Relaxed structures from a DFT study of CHCHO adsorbed on Ru(10-15)

They can include metastable forms and reference structures, such as a clean host or a free molecule. Learned potentials proposed many of the starting structures, and made any amorphous part.

A slab (C2H2ORu80), relaxed in rev-vdW-DF2 with the first 40 atoms held:
85
Lattice="12.5651 0 0 -1.1695 10.7792 0 0 0 22.5" pbc="T T F"
Ru 6.883 0.747 6
Ru 6.591 3.442 6
Ru 6.299 6.136 6
Ru 6.006 8.831 6
Ru 0.308 0.034 6.134
Ru 0.016 2.728 6.134
Ru -0.276 5.423 6.134
Ru -0.569 8.118 6.134
Ru 4.544 1.856 6.804
Ru 4.252 4.551 6.804
Ru 3.96 7.246 6.804
Ru 3.667 9.941 6.804
Ru 10.535 1.143 6.937
Ru 10.242 3.838 6.937
Ru 9.95 6.533 6.937
Ru 9.657 9.227 6.937
Ru 2.498 0.271 7.607
Ru 2.205 2.966 7.607
Ru 1.913 5.661 7.607
Ru 1.621 8.355 7.607
Ru 8.196 2.252 7.741
Ru 7.903 4.947 7.741
Ru 7.611 7.642 7.741
Ru 7.318 10.337 7.741
Ru 0.159 1.381 8.411
Ru -0.134 4.075 8.411
Ru -0.426 6.77 8.411
Ru -0.718 9.465 8.411
Ru 6.149 0.667 8.544
Ru 5.857 3.362 8.544
Ru 5.564 6.057 8.544
Ru 5.272 8.752 8.544
Ru 10.385 2.49 9.214
Ru 10.092 5.185 9.214
Ru 9.8 7.88 9.214
Ru 9.508 10.574 9.214
Ru 3.81 1.777 9.348
Ru 3.518 4.471 9.348
Ru 3.225 7.166 9.348
Ru 2.933 9.861 9.348
Ru 8.351 0.906 10.015
Ru 8.065 3.6 10.033
Ru 7.771 6.292 10.024
Ru 7.468 8.988 10.006
Ru 1.763 0.196 10.118
Ru 1.471 2.886 10.114
Ru 1.175 5.582 10.111
Ru 0.891 8.277 10.113
Ru 5.995 2.018 10.796
Ru 5.706 4.709 10.798
Ru 5.415 7.399 10.796
Ru 5.116 10.098 10.803
Ru 11.967 1.297 10.939
Ru 11.687 3.994 10.935
Ru 11.39 6.699 10.932
Ru 11.088 9.386 10.932
Ru 3.921 0.418 11.639
Ru 3.627 3.115 11.645
Ru 3.333 5.819 11.642
Ru 3.051 8.519 11.633
Ru 9.037 7.811 11.737
Ru 8.748 10.47 11.73
Ru 9.582 2.382 11.802
Ru 9.3 5.112 11.803
Ru 1.572 1.548 12.338
Ru 1.301 4.234 12.337
Ru 0.999 6.929 12.33
Ru 0.691 9.618 12.325
Ru 7.522 0.794 12.476
Ru 7.215 3.509 12.479
Ru 6.938 6.224 12.474
Ru 6.666 8.902 12.472
Ru 11.887 2.657 13.103
Ru 11.672 5.362 13.079
Ru 11.304 8.072 13.08
Ru 11.029 10.724 13.085
Ru 5.291 1.931 13.231
Ru 4.999 4.637 13.231
Ru 4.716 7.33 13.23
Ru 4.427 10.016 13.238
C 9.849 2.527 13.856
O 9.857 4.968 13.965
H 9.721 1.671 14.531
C 10.132 3.751 14.493
H 10.372 3.794 15.565

A slab (C2H2ORu80), relaxed in rev-vdW-DF2 with the first 40 atoms held:
85
Lattice="12.5651 0 0 -1.1695 10.7792 0 0 0 22.5" pbc="T T F"
Ru 6.883 0.747 6
Ru 6.591 3.442 6
Ru 6.299 6.136 6
Ru 6.006 8.831 6
Ru 0.308 0.034 6.134
Ru 0.016 2.728 6.134
Ru -0.276 5.423 6.134
Ru -0.569 8.118 6.134
Ru 4.544 1.856 6.804
Ru 4.252 4.551 6.804
Ru 3.96 7.246 6.804
Ru 3.667 9.941 6.804
Ru 10.535 1.143 6.937
Ru 10.242 3.838 6.937
Ru 9.95 6.533 6.937
Ru 9.657 9.227 6.937
Ru 2.498 0.271 7.607
Ru 2.205 2.966 7.607
Ru 1.913 5.661 7.607
Ru 1.621 8.355 7.607
Ru 8.196 2.252 7.741
Ru 7.903 4.947 7.741
Ru 7.611 7.642 7.741
Ru 7.318 10.337 7.741
Ru 0.159 1.381 8.411
Ru -0.134 4.075 8.411
Ru -0.426 6.77 8.411
Ru -0.718 9.465 8.411
Ru 6.149 0.667 8.544
Ru 5.857 3.362 8.544
Ru 5.564 6.057 8.544
Ru 5.272 8.752 8.544
Ru 10.385 2.49 9.214
Ru 10.092 5.185 9.214
Ru 9.8 7.88 9.214
Ru 9.508 10.574 9.214
Ru 3.81 1.777 9.348
Ru 3.518 4.471 9.348
Ru 3.225 7.166 9.348
Ru 2.933 9.861 9.348
Ru 8.347 0.907 10.008
Ru 8.066 3.61 10.022
Ru 7.768 6.287 10.025
Ru 7.466 8.993 10.007
Ru 1.771 0.187 10.117
Ru 1.471 2.891 10.114
Ru 1.181 5.581 10.116
Ru 0.884 8.28 10.11
Ru 5.997 2.015 10.805
Ru 5.708 4.713 10.793
Ru 5.413 7.403 10.801
Ru 5.125 10.097 10.793
Ru 11.968 1.295 10.934
Ru 11.672 3.987 10.938
Ru 11.392 6.685 10.947
Ru 11.102 9.376 10.951
Ru 3.931 0.432 11.636
Ru 3.633 3.114 11.643
Ru 3.338 5.812 11.645
Ru 3.045 8.511 11.644
Ru 9.631 2.389 11.732
Ru 9.034 7.82 11.717
Ru 8.748 10.494 11.734
Ru 9.3 5.108 11.833
Ru 1.577 1.534 12.321
Ru 1.29 4.233 12.337
Ru 1.009 6.937 12.326
Ru 0.703 9.624 12.338
Ru 7.546 0.821 12.471
Ru 7.236 3.49 12.477
Ru 6.939 6.222 12.481
Ru 6.666 8.907 12.467
Ru 11.916 2.633 13.087
Ru 11.633 5.337 13.117
Ru 11.33 8.013 13.104
Ru 11.008 10.774 13.089
Ru 5.309 1.933 13.239
Ru 5.011 4.632 13.229
Ru 4.718 7.335 13.233
Ru 4.436 10.025 13.227
C 9.604 5.133 13.892
H 9.424 4.204 14.452
O 10.026 7.492 14.499
C 10.095 6.178 14.719
H 10.395 5.921 15.75

A slab (C2H2ORu80), relaxed in rev-vdW-DF2 with the first 40 atoms held:
85
Lattice="12.5651 0 0 -1.1695 10.7792 0 0 0 22.5" pbc="T T F"
Ru 6.883 0.747 6
Ru 6.591 3.442 6
Ru 6.299 6.136 6
Ru 6.006 8.831 6
Ru 0.308 0.034 6.134
Ru 0.016 2.728 6.134
Ru -0.276 5.423 6.134
Ru -0.569 8.118 6.134
Ru 4.544 1.856 6.804
Ru 4.252 4.551 6.804
Ru 3.96 7.246 6.804
Ru 3.667 9.941 6.804
Ru 10.535 1.143 6.937
Ru 10.242 3.838 6.937
Ru 9.95 6.533 6.937
Ru 9.657 9.227 6.937
Ru 2.498 0.271 7.607
Ru 2.205 2.966 7.607
Ru 1.913 5.661 7.607
Ru 1.621 8.355 7.607
Ru 8.196 2.252 7.741
Ru 7.903 4.947 7.741
Ru 7.611 7.642 7.741
Ru 7.318 10.337 7.741
Ru 0.159 1.381 8.411
Ru -0.134 4.075 8.411
Ru -0.426 6.77 8.411
Ru -0.718 9.465 8.411
Ru 6.149 0.667 8.544
Ru 5.857 3.362 8.544
Ru 5.564 6.057 8.544
Ru 5.272 8.752 8.544
Ru 10.385 2.49 9.214
Ru 10.092 5.185 9.214
Ru 9.8 7.88 9.214
Ru 9.508 10.574 9.214
Ru 3.81 1.777 9.348
Ru 3.518 4.471 9.348
Ru 3.225 7.166 9.348
Ru 2.933 9.861 9.348
Ru 8.341 0.912 9.987
Ru 8.065 3.591 10.015
Ru 7.763 6.295 10.007
Ru 7.477 8.997 10.023
Ru 1.767 0.187 10.111
Ru 1.477 2.891 10.106
Ru 1.183 5.581 10.111
Ru 0.89 8.273 10.116
Ru 5.99 2.018 10.798
Ru 5.707 4.718 10.794
Ru 5.415 7.397 10.794
Ru 5.117 10.094 10.799
Ru 11.38 6.685 10.93
Ru 11.092 9.395 10.945
Ru 11.991 1.294 10.95
Ru 11.675 3.986 10.951
Ru 3.923 0.421 11.636
Ru 3.64 3.126 11.646
Ru 3.351 5.822 11.633
Ru 3.052 8.506 11.644
Ru 9.333 5.098 11.74
Ru 9.037 7.789 11.74
Ru 9.65 2.432 11.83
Ru 8.763 10.46 11.784
Ru 1.638 1.554 12.307
Ru 1.289 4.22 12.323
Ru 0.984 6.926 12.319
Ru 0.707 9.613 12.33
Ru 7.502 0.803 12.517
Ru 7.225 3.547 12.472
Ru 6.971 6.21 12.472
Ru 6.646 8.867 12.474
Ru 11.986 2.685 13.116
Ru 11.601 5.363 13.082
Ru 11.309 8.025 13.077
Ru 11.085 10.738 13.136
Ru 5.284 1.951 13.232
Ru 5.017 4.634 13.231
Ru 4.726 7.325 13.233
Ru 4.405 10.002 13.235
C 9.412 1.055 13.362
H 8.375 1.044 14.049
C 10.399 0.547 14.298
O 11.473 1.301 14.638
H 8.938 10.576 15.047

A slab (C2H2ORu80), relaxed in rev-vdW-DF2 with the first 40 atoms held:
85
Lattice="12.5651 0 0 -1.1695 10.7792 0 0 0 22.5" pbc="T T F"
Ru 6.883 0.747 6
Ru 6.591 3.442 6
Ru 6.299 6.136 6
Ru 6.006 8.831 6
Ru 0.308 0.034 6.134
Ru 0.016 2.728 6.134
Ru -0.276 5.423 6.134
Ru -0.569 8.118 6.134
Ru 4.544 1.856 6.804
Ru 4.252 4.551 6.804
Ru 3.96 7.246 6.804
Ru 3.667 9.941 6.804
Ru 10.535 1.143 6.937
Ru 10.242 3.838 6.937
Ru 9.95 6.533 6.937
Ru 9.657 9.227 6.937
Ru 2.498 0.271 7.607
Ru 2.205 2.966 7.607
Ru 1.913 5.661 7.607
Ru 1.621 8.355 7.607
Ru 8.196 2.252 7.741
Ru 7.903 4.947 7.741
Ru 7.611 7.642 7.741
Ru 7.318 10.337 7.741
Ru 0.159 1.381 8.411
Ru -0.134 4.075 8.411
Ru -0.426 6.77 8.411
Ru -0.718 9.465 8.411
Ru 6.149 0.667 8.544
Ru 5.857 3.362 8.544
Ru 5.564 6.057 8.544
Ru 5.272 8.752 8.544
Ru 10.385 2.49 9.214
Ru 10.092 5.185 9.214
Ru 9.8 7.88 9.214
Ru 9.508 10.574 9.214
Ru 3.81 1.777 9.348
Ru 3.518 4.471 9.348
Ru 3.225 7.166 9.348
Ru 2.933 9.861 9.348
Ru 8.345 0.908 10.006
Ru 8.062 3.618 10.023
Ru 7.762 6.296 10.021
Ru 7.469 8.995 10.012
Ru 1.768 0.188 10.111
Ru 1.475 2.885 10.112
Ru 1.178 5.58 10.116
Ru 0.884 8.275 10.111
Ru 5.994 2.014 10.8
Ru 5.703 4.712 10.801
Ru 5.411 7.405 10.799
Ru 5.12 10.097 10.797
Ru 11.964 1.295 10.936
Ru 11.683 3.987 10.943
Ru 11.396 6.679 10.931
Ru 11.097 9.386 10.941
Ru 3.931 0.434 11.629
Ru 3.632 3.112 11.635
Ru 3.334 5.814 11.643
Ru 3.041 8.511 11.643
Ru 9.625 2.39 11.731
Ru 8.744 10.51 11.731
Ru 9.303 5.087 11.849
Ru 8.993 7.832 11.766
Ru 1.57 1.527 12.322
Ru 1.321 4.212 12.333
Ru 1.004 6.946 12.341
Ru 0.706 9.614 12.331
Ru 7.544 0.821 12.471
Ru 7.227 3.478 12.476
Ru 6.911 6.205 12.52
Ru 6.638 8.933 12.47
Ru 11.92 2.63 13.089
Ru 11.655 5.336 13.071
Ru 11.347 8.03 13.082
Ru 11.025 10.757 13.087
Ru 5.304 1.935 13.237
Ru 4.986 4.62 13.23
Ru 4.698 7.338 13.232
Ru 4.422 10.028 13.231
O 9.413 7.587 13.849
C 9.832 5.187 13.971
C 8.968 6.313 13.976
H 7.969 6.257 14.49
H 9.502 4.32 14.56

A slab (C2H2ORu80), relaxed in rev-vdW-DF2 with the first 40 atoms held:
85
Lattice="12.5651 0 0 -1.1695 10.7792 0 0 0 22.5" pbc="T T F"
Ru 6.883 0.747 6
Ru 6.591 3.442 6
Ru 6.299 6.136 6
Ru 6.006 8.831 6
Ru 0.308 0.034 6.134
Ru 0.016 2.728 6.134
Ru -0.276 5.423 6.134
Ru -0.569 8.118 6.134
Ru 4.544 1.856 6.804
Ru 4.252 4.551 6.804
Ru 3.96 7.246 6.804
Ru 3.667 9.941 6.804
Ru 10.535 1.143 6.937
Ru 10.242 3.838 6.937
Ru 9.95 6.533 6.937
Ru 9.657 9.227 6.937
Ru 2.498 0.271 7.607
Ru 2.205 2.966 7.607
Ru 1.913 5.661 7.607
Ru 1.621 8.355 7.607
Ru 8.196 2.252 7.741
Ru 7.903 4.947 7.741
Ru 7.611 7.642 7.741
Ru 7.318 10.337 7.741
Ru 0.159 1.381 8.411
Ru -0.134 4.075 8.411
Ru -0.426 6.77 8.411
Ru -0.718 9.465 8.411
Ru 6.149 0.667 8.544
Ru 5.857 3.362 8.544
Ru 5.564 6.057 8.544
Ru 5.272 8.752 8.544
Ru 10.385 2.49 9.214
Ru 10.092 5.185 9.214
Ru 9.8 7.88 9.214
Ru 9.508 10.574 9.214
Ru 3.81 1.777 9.348
Ru 3.518 4.471 9.348
Ru 3.225 7.166 9.348
Ru 2.933 9.861 9.348
Ru 8.349 0.906 10.009
Ru 8.052 3.6 10.007
Ru 7.772 6.296 10.011
Ru 7.467 8.99 10.007
Ru 1.768 0.192 10.112
Ru 1.471 2.885 10.107
Ru 1.184 5.58 10.111
Ru 0.887 8.277 10.107
Ru 6.003 2.018 10.794
Ru 5.709 4.708 10.793
Ru 5.417 7.406 10.793
Ru 5.126 10.097 10.795
Ru 11.967 1.299 10.936
Ru 11.679 3.992 10.932
Ru 11.383 6.688 10.934
Ru 11.092 9.385 10.934
Ru 3.925 0.426 11.649
Ru 3.622 3.117 11.644
Ru 3.353 5.817 11.619
Ru 3.036 8.512 11.642
Ru 9.628 2.409 11.742
Ru 9.346 5.097 11.726
Ru 9.052 7.806 11.726
Ru 8.749 10.491 11.742
Ru 1.576 1.529 12.322
Ru 1.29 4.228 12.317
Ru 0.995 6.923 12.315
Ru 0.698 9.622 12.323
Ru 7.551 0.82 12.469
Ru 7.252 3.499 12.468
Ru 7.013 6.214 12.502
Ru 6.664 8.92 12.468
Ru 11.888 2.657 13.08
Ru 11.595 5.346 13.079
Ru 11.305 8.041 13.079
Ru 11.012 10.738 13.082
Ru 5.316 1.948 13.223
Ru 4.44 10.017 13.223
Ru 5.02 4.593 13.265
Ru 4.718 7.371 13.264
O 7.516 6.265 14.562
C 5.155 6.015 14.812
C 6.481 6.152 15.3
H 4.361 5.929 15.573
H 6.672 6.165 16.39
